Relaxed crystal structures

MgCd2Te3 (Cmc21), relaxed in r2SCAN:
{"group": "Cmc2_1", "cell": {"a": 13.832, "b": 7.984, "c": 7.557}, "sites": [["Mg", "4a", 0, 0.1656, 0], ["Cd", "8b", 0.1662, 0.3326, 0.4998], ["Te", "4a", 0, 0.1625, 0.3704], ["Te", "8b", 0.1647, 0.3316, 0.8762]]}

MgCdTeSe (R3m), relaxed in r2SCAN:
{"group": "R3m", "cell": {"a": 4.43, "c": 21.764}, "sites": [["Mg", "3a", 0, 0, 0], ["Cd", "3a", 0, 0, 0.4867], ["Te", "3a", 0, 0, 0.871], ["Se", "3a", 0, 0, 0.3644]]}

MgCd2ZnTe4 (I-42m), relaxed in r2SCAN:
{"group": "I-42m", "cell": {"a": 6.432, "c": 12.807}, "sites": [["Mg", "2a", 0, 0, 0], ["Zn", "2b", 0, 0, 0.5], ["Cd", "4d", 0, 0.5, 0.25], ["Te", "8i", 0.2594, 0.2594, 0.1184]]}
